Relaxed structures: amorphous Y0.6Al0.4O1.29N0.14 on GaN

The learned potential PET-MAD made the insulator by melting and quenching. DFT then relaxed each cell, the stacks only partly.

A periodic stack with two interfaces, and hydrogen caps where the channel is cut (Al18Ga120H18N127O66Y27), relaxed in r2SCAN:
376
Lattice="9.5674 5.5237 0 -9.5674 5.5237 0 0 0 46.7209" pbc="T T T"
Ga -1.625 2.657 0.026
Ga 4.764 8.249 0.09
Ga 4.754 2.756 0.289
Ga -3.189 5.495 0.313
N 0.05 1.87 0.642
N -1.61 4.555 0.645
N 1.519 4.624 0.594
N 4.752 4.604 0.627
N 7.992 4.67 0.622
N -6.405 7.327 0.572
N -3.19 7.368 0.626
N -0.045 7.383 0.63
N 1.598 10.094 0.634
N -4.776 4.576 0.694
N 3.134 7.342 0.662
N 6.34 7.326 0.71
Ga 1.579 4.601 2.547
Ga 0.015 1.84 2.558
Ga 3.156 1.828 2.58
Ga -4.799 4.591 2.644
Ga -1.571 4.583 2.612
Ga 4.782 4.63 2.612
Ga 7.984 4.624 2.56
Ga -3.171 7.377 2.646
Ga 0.004 7.367 2.562
Ga 3.168 7.363 2.587
Ga 6.378 7.36 2.615
Ga 1.582 10.115 2.565
N 0 0 3.237
N -4.784 2.762 3.237
N -1.595 2.762 3.237
N 1.595 2.762 3.237
N 4.784 2.762 3.237
N -6.378 5.524 3.237
N -3.189 5.524 3.237
N 0 5.524 3.237
N 3.189 5.524 3.237
N 6.378 5.524 3.237
N -1.595 8.286 3.237
N 1.595 8.286 3.237
Ga 0 0 5.194
Ga -4.784 2.762 5.194
Ga -1.595 2.762 5.194
Ga 1.595 2.762 5.194
Ga 4.784 2.762 5.194
Ga -6.378 5.524 5.194
Ga -3.189 5.524 5.194
Ga 0 5.524 5.194
Ga 3.189 5.524 5.194
Ga 6.378 5.524 5.194
Ga -1.595 8.286 5.194
Ga 1.595 8.286 5.194
N -3.189 1.841 5.835
N 0 1.841 5.835
N 3.189 1.841 5.835
N -7.973 4.603 5.835
N -4.784 4.603 5.835
N -1.595 4.603 5.835
N 1.595 4.603 5.835
N 4.784 4.603 5.835
N 7.973 4.603 5.835
N -3.189 7.365 5.835
N 0 7.365 5.835
N 3.189 7.365 5.835
Ga -3.189 1.841 7.792
Ga 0 1.841 7.792
Ga 3.189 1.841 7.792
Ga -7.973 4.603 7.792
Ga -4.784 4.603 7.792
Ga -1.595 4.603 7.792
Ga 1.595 4.603 7.792
Ga 4.784 4.603 7.792
Ga 7.973 4.603 7.792
Ga -3.189 7.365 7.792
Ga 0 7.365 7.792
Ga 3.189 7.365 7.792
N 0 0 8.432
N -4.784 2.762 8.432
N -1.595 2.762 8.432
N 1.595 2.762 8.432
N 4.784 2.762 8.432
N -6.378 5.524 8.432
N -3.189 5.524 8.432
N 0 5.524 8.432
N 3.189 5.524 8.432
N 6.378 5.524 8.432
N -1.595 8.286 8.432
N 1.595 8.286 8.432
Ga 0 0 10.389
Ga -4.784 2.762 10.389
Ga -1.595 2.762 10.389
Ga 1.595 2.762 10.389
Ga 4.784 2.762 10.389
Ga -6.378 5.524 10.389
Ga -3.189 5.524 10.389
Ga 0 5.524 10.389
Ga 3.189 5.524 10.389
Ga 6.378 5.524 10.389
Ga -1.595 8.286 10.389
Ga 1.595 8.286 10.389
N -3.189 1.841 11.029
N 0 1.841 11.029
N 3.189 1.841 11.029
N -7.973 4.603 11.029
N -4.784 4.603 11.029
N -1.595 4.603 11.029
N 1.595 4.603 11.029
N 4.784 4.603 11.029
N 7.973 4.603 11.029
N -3.189 7.365 11.029
N 0 7.365 11.029
N 3.189 7.365 11.029
H -3.189 1.841 12.049
H 0 1.841 12.049
H 3.189 1.841 12.049
H -7.973 4.603 12.049
H -1.595 4.603 12.049
H 4.784 4.603 12.049
H -3.189 7.365 12.049
H 0 7.365 12.049
H 3.189 7.365 12.049
H -3.189 1.841 16.009
H 0 1.841 16.009
H 3.189 1.841 16.009
H -7.973 4.603 16.009
H -1.595 4.603 16.009
H 4.784 4.603 16.009
H -3.189 7.365 16.009
H 0 7.365 16.009
H 3.189 7.365 16.009
N -3.189 1.841 17.029
N 0 1.841 17.029
N 3.189 1.841 17.029
N -7.973 4.603 17.029
N -4.784 4.603 17.029
N -1.595 4.603 17.029
N 1.595 4.603 17.029
N 4.784 4.603 17.029
N 7.973 4.603 17.029
N -3.189 7.365 17.029
N 0 7.365 17.029
N 3.189 7.365 17.029
Ga 0 0 17.669
Ga -4.784 2.762 17.669
Ga -1.595 2.762 17.669
Ga 1.595 2.762 17.669
Ga 4.784 2.762 17.669
Ga -6.378 5.524 17.669
Ga -3.189 5.524 17.669
Ga 0 5.524 17.669
Ga 3.189 5.524 17.669
Ga 6.378 5.524 17.669
Ga -1.595 8.286 17.669
Ga 1.595 8.286 17.669
N 0 0 19.626
N -4.784 2.762 19.626
N -1.595 2.762 19.626
N 1.595 2.762 19.626
N 4.784 2.762 19.626
N -6.378 5.524 19.626
N -3.189 5.524 19.626
N 0 5.524 19.626
N 3.189 5.524 19.626
N 6.378 5.524 19.626
N -1.595 8.286 19.626
N 1.595 8.286 19.626
Ga -3.189 1.841 20.266
Ga 0 1.841 20.266
Ga 3.189 1.841 20.266
Ga -7.973 4.603 20.266
Ga -4.784 4.603 20.266
Ga -1.595 4.603 20.266
Ga 1.595 4.603 20.266
Ga 4.784 4.603 20.266
Ga 7.973 4.603 20.266
Ga -3.189 7.365 20.266
Ga 0 7.365 20.266
Ga 3.189 7.365 20.266
N -3.189 1.841 22.223
N 0 1.841 22.223
N 3.189 1.841 22.223
N -7.973 4.603 22.223
N -4.784 4.603 22.223
N -1.595 4.603 22.223
N 1.595 4.603 22.223
N 4.784 4.603 22.223
N 7.973 4.603 22.223
N -3.189 7.365 22.223
N 0 7.365 22.223
N 3.189 7.365 22.223
Ga 0 0 22.863
Ga -4.784 2.762 22.863
Ga -1.595 2.762 22.863
Ga 1.595 2.762 22.863
Ga 4.784 2.762 22.863
Ga -6.378 5.524 22.863
Ga -3.189 5.524 22.863
Ga 0 5.524 22.863
Ga 3.189 5.524 22.863
Ga 6.378 5.524 22.863
Ga -1.595 8.286 22.863
Ga 1.595 8.286 22.863
N 0 0 24.82
N -4.784 2.762 24.82
N -1.595 2.762 24.82
N 1.595 2.762 24.82
N 4.784 2.762 24.82
N -6.378 5.524 24.82
N -3.189 5.524 24.82
N 0 5.524 24.82
N 3.189 5.524 24.82
N 6.378 5.524 24.82
N -1.595 8.286 24.82
N 1.595 8.286 24.82
Ga -4.799 4.589 25.448
Ga -1.576 4.586 25.444
Ga 0.01 1.836 25.455
Ga 3.195 1.852 25.457
Ga -7.974 4.605 25.461
Ga 1.612 4.609 25.485
Ga 4.777 4.609 25.487
Ga 7.975 4.616 25.487
Ga -3.194 7.393 25.467
Ga 0.001 7.371 25.465
Ga 3.193 7.352 25.49
Ga 6.37 7.365 25.473
N 0.044 1.832 27.374
N 3.228 1.877 27.383
N -7.932 4.615 27.395
N -4.779 4.608 27.436
N -1.578 4.564 27.434
N 1.629 4.623 27.424
N 4.788 4.614 27.416
N 7.989 4.643 27.437
N 3.202 7.346 27.424
N -0.003 7.382 27.402
N 6.349 7.379 27.404
N -3.193 7.388 27.481
Ga -3.165 5.519 27.773
Ga -1.583 2.664 28.043
Ga 1.619 2.774 28.023
Ga 0.033 5.539 28.028
Ga 6.362 5.546 28.045
Ga -6.356 5.587 28.004
Ga 1.62 8.276 27.999
Ga 4.762 2.822 28.137
Ga -9.524 5.545 28.078
Ga -1.569 8.325 28.108
Ga 4.761 8.272 28.142
Ga 3.212 5.526 28.208
O -1.435 2.226 29.802
O 0.008 5.523 29.837
O 1.697 8.424 29.846
O 1.665 2.719 29.853
O -4.832 2.822 29.948
O 6.246 5.512 29.894
O -6.508 5.795 29.866
O -1.518 8.409 29.91
O 0.266 10.829 29.914
O 4.465 2.995 29.976
O 3.435 5.567 30.019
Al -7.766 4.621 30.432
Al 3.084 2.007 30.679
Al 4.86 4.741 30.84
Y -0.083 3.638 30.9
Y 7.996 4.787 31.099
Y -0.034 7.297 31.129
Y -3.191 2.196 31.206
O -2.221 4.074 31.435
Y 3.247 7.576 31.58
O 2.184 9.672 32.028
O 6.038 3.926 32.079
O 4.835 6.113 32.131
N 3.001 1.852 32.455
O 1.555 6.678 32.518
O -0.72 8.979 32.588
O -1.672 1.008 32.711
O -1.213 6.262 32.692
Al -2.385 4.931 32.917
O 0.316 3.415 33.019
O -4.88 3.168 33.11
Y -5.927 5.341 33.113
O -3.788 5.927 33.248
Y -2.756 7.85 33.302
Al -0.924 2.328 33.712
Y 5.669 5.259 34.014
Y 2.209 2.966 34.155
N -2.203 3.55 34.194
Y 0.453 6.335 34.327
Y 0.019 10.17 34.315
Al -3.942 3.056 34.59
O 4.346 3.706 34.739
O -7.314 5.067 34.755
O 0.03 1.459 34.911
O -2.195 9.458 34.886
O -1.669 6.126 35.352
O 5.43 6.98 35.405
O 1.657 5.052 35.527
O 0.466 8.27 35.496
Al -2.107 4.43 35.814
N -3.957 3.969 36.308
Al 4.221 3.193 36.433
O 2.576 2.469 36.476
Y -1.658 7.952 36.539
Y 2.305 9.521 36.519
O -3.948 7.758 36.877
Y 0.491 1.912 36.989
O -0.972 3.715 36.982
Al 5.123 7.766 37.007
O 0.511 10.628 37.112
O 3.312 7.582 37.33
Y 2.292 5.479 37.501
O 4.25 4.563 37.573
Y -4.095 5.79 37.811
N -1.724 6.331 38.202
O -6.145 4.774 38.364
Al -0.961 4.682 38.495
O 5.837 7.161 38.489
O -1.456 9.327 38.754
Al -0.035 10.523 38.783
O 0.791 4.531 39.001
Y 5.943 4.819 38.988
O -0.236 1.204 39.05
O 0.698 7.482 39.123
Al -1.092 7.588 39.386
Y 2.813 8.293 39.451
O -1.6 3.755 39.855
O -4.022 5.87 39.936
O 1.178 10.015 39.98
O 3.138 6.134 40.165
O 5.356 3.126 40.309
Y -3.268 2.562 40.471
Y -6.094 5.6 40.548
Y 0.304 2.728 40.616
O 2.465 2.164 40.783
Y 1.029 6.018 40.811
O -5.309 3.447 40.919
O 5.909 5.905 40.876
Al -3.471 7.09 41.075
O -1.647 7.215 41.069
Al 3.965 2.873 41.407
Al 4.276 5.818 41.483
Al 0.841 9.627 41.654
O 1.405 7.96 41.978
O -1.082 2.088 42.228
N 0.977 4.518 42.339
N -4.933 6.941 42.305
O 3.759 4.346 42.374
O -7.392 5.014 42.374
O -0.655 9.735 42.46
O 4.29 6.951 42.782
Y 3.136 8.793 43.478
Al 2.374 4.427 43.585
Y -0.389 7.683 43.62
Y 8.121 5.868 43.656
Y -6.854 6.663 43.662
Y -0.441 3.659 43.81
Al 4.703 6.408 44.367
N 1.737 3.023 44.638
O 0.332 0.239 44.834
O 3.24 5.482 44.837
O 6.154 5.58 44.845
O -0.519 5.666 44.845
O 1.465 8.163 44.802
O -6.113 5.155 44.918
O -1.73 8.598 44.9
O -1.692 2.353 44.979
O 4.61 8.028 45.028
Ga 1.568 2.806 46.506
Ga 0.076 0.05 46.615
Ga -0.085 5.575 46.632
Ga 1.558 8.271 46.633
Ga -6.375 5.428 46.695
Ga 3.1 5.517 46.716
Ga 6.385 5.523 46.694
Ga -1.586 8.368 46.66

A periodic stack with two interfaces, and hydrogen caps where the channel is cut (Al18Ga120H18N127O66Y27), relaxed in r2SCAN:
376
Lattice="9.5674 5.5237 0 -9.5674 5.5237 0 0 0 46.1263" pbc="T T T"
Ga -1.577 2.81 0.017
Ga -9.528 5.504 0.006
Ga -4.734 2.758 0.093
Ga -6.346 5.554 0.072
Ga 1.655 8.304 0.101
Ga -3.135 5.54 0.306
N 0.029 1.845 0.581
N 3.214 1.883 0.596
N 1.617 4.579 0.582
N 4.818 4.654 0.576
N -3.163 7.408 0.582
N -1.572 10.128 0.648
N -3.143 1.852 0.672
N -7.934 4.626 0.681
N -4.739 4.629 0.698
N -1.506 4.679 0.658
N 0.068 7.359 0.654
N 3.232 7.389 0.716
Ga 1.593 4.594 2.54
Ga -3.181 1.836 2.603
Ga 0.013 1.842 2.55
Ga 3.184 1.859 2.559
Ga -7.976 4.605 2.615
Ga -4.791 4.601 2.647
Ga -1.562 4.608 2.618
Ga 4.787 4.617 2.554
Ga 7.974 4.605 2.581
Ga -3.187 7.395 2.592
Ga 0.007 7.355 2.583
Ga 3.19 7.362 2.627
N 0 0 3.237
N -4.784 2.762 3.237
N -1.595 2.762 3.237
N 1.595 2.762 3.237
N 4.784 2.762 3.237
N -6.378 5.524 3.237
N -3.189 5.524 3.237
N 0 5.524 3.237
N 3.189 5.524 3.237
N 6.378 5.524 3.237
N -1.595 8.286 3.237
N 1.595 8.286 3.237
Ga 0 0 5.194
Ga -4.784 2.762 5.194
Ga -1.595 2.762 5.194
Ga 1.595 2.762 5.194
Ga 4.784 2.762 5.194
Ga -6.378 5.524 5.194
Ga -3.189 5.524 5.194
Ga 0 5.524 5.194
Ga 3.189 5.524 5.194
Ga 6.378 5.524 5.194
Ga -1.595 8.286 5.194
Ga 1.595 8.286 5.194
N -3.189 1.841 5.834
N 0 1.841 5.834
N 3.189 1.841 5.834
N -7.973 4.603 5.834
N -4.784 4.603 5.834
N -1.595 4.603 5.834
N 1.595 4.603 5.834
N 4.784 4.603 5.834
N 7.973 4.603 5.834
N -3.189 7.365 5.834
N 0 7.365 5.834
N 3.189 7.365 5.834
Ga -3.189 1.841 7.791
Ga 0 1.841 7.791
Ga 3.189 1.841 7.791
Ga -7.973 4.603 7.791
Ga -4.784 4.603 7.791
Ga -1.595 4.603 7.791
Ga 1.595 4.603 7.791
Ga 4.784 4.603 7.791
Ga 7.973 4.603 7.791
Ga -3.189 7.365 7.791
Ga 0 7.365 7.791
Ga 3.189 7.365 7.791
N 0 0 8.432
N -4.784 2.762 8.432
N -1.595 2.762 8.432
N 1.595 2.762 8.432
N 4.784 2.762 8.432
N -6.378 5.524 8.432
N -3.189 5.524 8.432
N 0 5.524 8.432
N 3.189 5.524 8.432
N 6.378 5.524 8.432
N -1.595 8.286 8.432
N 1.595 8.286 8.432
Ga 0 0 10.389
Ga -4.784 2.762 10.389
Ga -1.595 2.762 10.389
Ga 1.595 2.762 10.389
Ga 4.784 2.762 10.389
Ga -6.378 5.524 10.389
Ga -3.189 5.524 10.389
Ga 0 5.524 10.389
Ga 3.189 5.524 10.389
Ga 6.378 5.524 10.389
Ga -1.595 8.286 10.389
Ga 1.595 8.286 10.389
N -3.189 1.841 11.029
N 0 1.841 11.029
N 3.189 1.841 11.029
N -7.973 4.603 11.029
N -4.784 4.603 11.029
N -1.595 4.603 11.029
N 1.595 4.603 11.029
N 4.784 4.603 11.029
N 7.973 4.603 11.029
N -3.189 7.365 11.029
N 0 7.365 11.029
N 3.189 7.365 11.029
H -3.189 1.841 12.049
H 0 1.841 12.049
H 3.189 1.841 12.049
H -7.973 4.603 12.049
H -1.595 4.603 12.049
H 4.784 4.603 12.049
H -3.189 7.365 12.049
H 0 7.365 12.049
H 3.189 7.365 12.049
H -3.189 1.841 16.009
H 0 1.841 16.009
H 3.189 1.841 16.009
H -7.973 4.603 16.009
H -1.595 4.603 16.009
H 4.784 4.603 16.009
H -3.189 7.365 16.009
H 0 7.365 16.009
H 3.189 7.365 16.009
N -3.189 1.841 17.029
N 0 1.841 17.029
N 3.189 1.841 17.029
N -7.973 4.603 17.029
N -4.784 4.603 17.029
N -1.595 4.603 17.029
N 1.595 4.603 17.029
N 4.784 4.603 17.029
N 7.973 4.603 17.029
N -3.189 7.365 17.029
N 0 7.365 17.029
N 3.189 7.365 17.029
Ga 0 0 17.669
Ga -4.784 2.762 17.669
Ga -1.595 2.762 17.669
Ga 1.595 2.762 17.669
Ga 4.784 2.762 17.669
Ga -6.378 5.524 17.669
Ga -3.189 5.524 17.669
Ga 0 5.524 17.669
Ga 3.189 5.524 17.669
Ga 6.378 5.524 17.669
Ga -1.595 8.286 17.669
Ga 1.595 8.286 17.669
N 0 0 19.626
N -4.784 2.762 19.626
N -1.595 2.762 19.626
N 1.595 2.762 19.626
N 4.784 2.762 19.626
N -6.378 5.524 19.626
N -3.189 5.524 19.626
N 0 5.524 19.626
N 3.189 5.524 19.626
N 6.378 5.524 19.626
N -1.595 8.286 19.626
N 1.595 8.286 19.626
Ga -3.189 1.841 20.266
Ga 0 1.841 20.266
Ga 3.189 1.841 20.266
Ga -7.973 4.603 20.266
Ga -4.784 4.603 20.266
Ga -1.595 4.603 20.266
Ga 1.595 4.603 20.266
Ga 4.784 4.603 20.266
Ga 7.973 4.603 20.266
Ga -3.189 7.365 20.266
Ga 0 7.365 20.266
Ga 3.189 7.365 20.266
N -3.189 1.841 22.223
N 0 1.841 22.223
N 3.189 1.841 22.223
N -7.973 4.603 22.223
N -4.784 4.603 22.223
N -1.595 4.603 22.223
N 1.595 4.603 22.223
N 4.784 4.603 22.223
N 7.973 4.603 22.223
N -3.189 7.365 22.223
N 0 7.365 22.223
N 3.189 7.365 22.223
Ga 0 0 22.863
Ga -4.784 2.762 22.863
Ga -1.595 2.762 22.863
Ga 1.595 2.762 22.863
Ga 4.784 2.762 22.863
Ga -6.378 5.524 22.863
Ga -3.189 5.524 22.863
Ga 0 5.524 22.863
Ga 3.189 5.524 22.863
Ga 6.378 5.524 22.863
Ga -1.595 8.286 22.863
Ga 1.595 8.286 22.863
N 0 0 24.82
N -4.784 2.762 24.82
N -1.595 2.762 24.82
N 1.595 2.762 24.82
N 4.784 2.762 24.82
N -6.378 5.524 24.82
N -3.189 5.524 24.82
N 0 5.524 24.82
N 3.189 5.524 24.82
N 6.378 5.524 24.82
N -1.595 8.286 24.82
N 1.595 8.286 24.82
Ga 1.591 4.607 25.442
Ga 4.769 4.598 25.441
Ga -1.586 10.124 25.435
Ga -0.02 1.834 25.49
Ga -3.187 1.857 25.467
Ga -7.968 4.601 25.511
Ga -4.793 4.597 25.519
Ga -1.603 4.601 25.46
Ga -6.387 7.35 25.494
Ga -3.199 7.368 25.458
Ga 0.001 7.37 25.452
Ga 3.184 7.359 25.468
N -3.207 1.851 27.403
N -1.657 4.605 27.383
N 1.555 4.595 27.366
N 4.723 4.588 27.378
N 3.142 7.314 27.417
N -3.254 7.381 27.413
N -0.036 7.382 27.377
N -1.603 10.107 27.361
N -0.084 1.802 27.47
N -4.817 4.56 27.518
N -6.44 7.316 27.453
N 1.585 10.098 27.491
Ga 6.344 5.517 27.895
Ga 1.507 2.751 27.99
Ga -3.227 5.543 28.044
Ga -0.057 5.512 28.009
Ga 3.147 5.477 28.03
Ga -1.633 8.283 27.976
Ga -1.656 2.794 28.149
Ga 4.715 2.767 28.065
Ga 1.563 8.238 28.086
Ga 4.73 8.184 28.109
Ga -0.031 10.998 28.099
Ga -6.407 5.487 28.246
O 6.43 5.274 29.671
O 1.34 3.026 29.81
O 4.354 2.858 29.878
N -0.122 5.708 29.851
O -3.189 5.839 29.935
O 4.738 7.822 29.912
O 1.685 7.97 29.944
O -1.736 8.29 29.911
O -0.163 10.605 29.944
O -1.739 3.14 29.967
O 2.955 5.291 30.011
O -6.392 5.35 30.101
Al 7.797 4.509 30.446
Al 1.497 6.312 30.506
Al -1.628 6.576 30.462
Al 2.861 3.499 30.556
Y -3.716 3.779 30.969
Y -0.138 3.792 31.262
Y 1.455 9.762 31.31
Y 5.239 6.092 31.381
Y -5.121 6.739 31.486
O 7.218 5.034 31.999
N 2.708 2.655 32.169
O 1.243 5.804 32.159
O -1.509 6.122 32.162
O -3.296 2.182 32.269
N -4.509 4.97 32.756
Al 0.017 6.795 32.944
N -0.056 8.614 32.898
O -8.177 5.569 33.01
O -3.867 7.89 33.068
Al 1.47 1.758 33.245
O -0.099 2.618 33.251
O 4.431 5.521 33.378
O 2.85 8.415 33.553
Y -2.138 9.252 33.564
Y 3.788 3.566 33.951
Al -5.358 3.941 33.996
Y -2.9 5.942 33.971
Y -2.223 1.897 34.091
O -2.026 4.102 34.543
O -0.287 6.192 34.564
Y 1.243 9.485 34.618
O 2.036 2.002 34.925
O -4.378 2.754 34.992
O 7.517 5.334 35.007
Y 3.472 6.69 35.056
O -6.235 4.938 35.199
O 2.332 4.744 35.347
Y 0.133 3.949 35.417
O 4.957 3.155 35.739
Al -7.038 6.228 36.054
Al -0.024 6.929 36.115
O 1.578 7.71 36.191
O -1.446 2.45 36.297
O -3.403 6.05 36.296
Y -3.211 3.816 36.546
O -1.042 8.309 36.566
O -8.433 5.305 36.71
Y 6.464 4.556 36.798
O 4.498 5.725 36.887
Al -4.436 7.334 36.88
O -0.514 5.54 37.137
Y 3.073 3.869 37.267
O -6.11 7.024 37.292
O 0.944 3.204 37.501
Y -0.394 1.217 37.641
O -4.492 3.185 38.099
N -3.734 8.327 38.248
Y 1.18 8.902 38.182
Y -1.872 7.055 38.331
O 6.96 5.964 38.356
Y 4.8 6.679 38.895
Y -0.272 4.219 39.124
O 3.264 4.818 39.302
O 0.056 7.431 39.288
O -0.705 2.194 39.498
O -2.489 5.227 39.528
O 2.873 8.262 39.515
O -0.256 10.004 39.554
Y -4.695 4.139 40.022
Y -4.224 8.603 40.347
Y 7.754 6.047 40.45
O -3.683 2.291 40.63
Al -0.46 8.542 40.729
O -2.104 7.7 40.75
Al 2.516 4.743 40.877
O 0.826 4.359 41.023
O 5.806 5.032 41.185
Al -2.691 6.055 41.16
Al 2.515 8.04 41.232
O -4.451 6.487 41.301
O 3.477 3.495 41.737
O 2.819 6.251 41.825
N -5.843 3.693 41.966
N 0.825 7.994 42.043
O -1.037 9.944 42.129
O -2.212 4.729 42.192
O -1.388 1.633 42.384
Y -3.309 2.905 42.751
Y -0.168 3.704 42.961
Y -6.132 7.193 43.01
Y 4.682 4.94 43.087
Al 8.151 5.686 43.332
Al 1.666 6.662 43.352
Al 0.014 9.014 43.381
Al -6.217 3.773 43.695
O 1.592 2.619 44.074
O 0.416 5.59 44.123
O 4.69 2.941 44.204
O 6.574 5.677 44.207
O 3.092 5.876 44.308
O -1.196 8.188 44.317
O 1.825 8.385 44.337
O -0.014 10.713 44.304
O -4.825 2.947 44.42
O -1.746 3.209 44.413
O -6.271 5.418 44.361
Ga 1.612 2.755 45.931
Ga 4.802 2.813 46.046
Ga 0.088 5.575 45.984
Ga 3.181 5.578 46.117
Ga 6.449 5.559 46.098
Ga -1.511 8.295 46.059
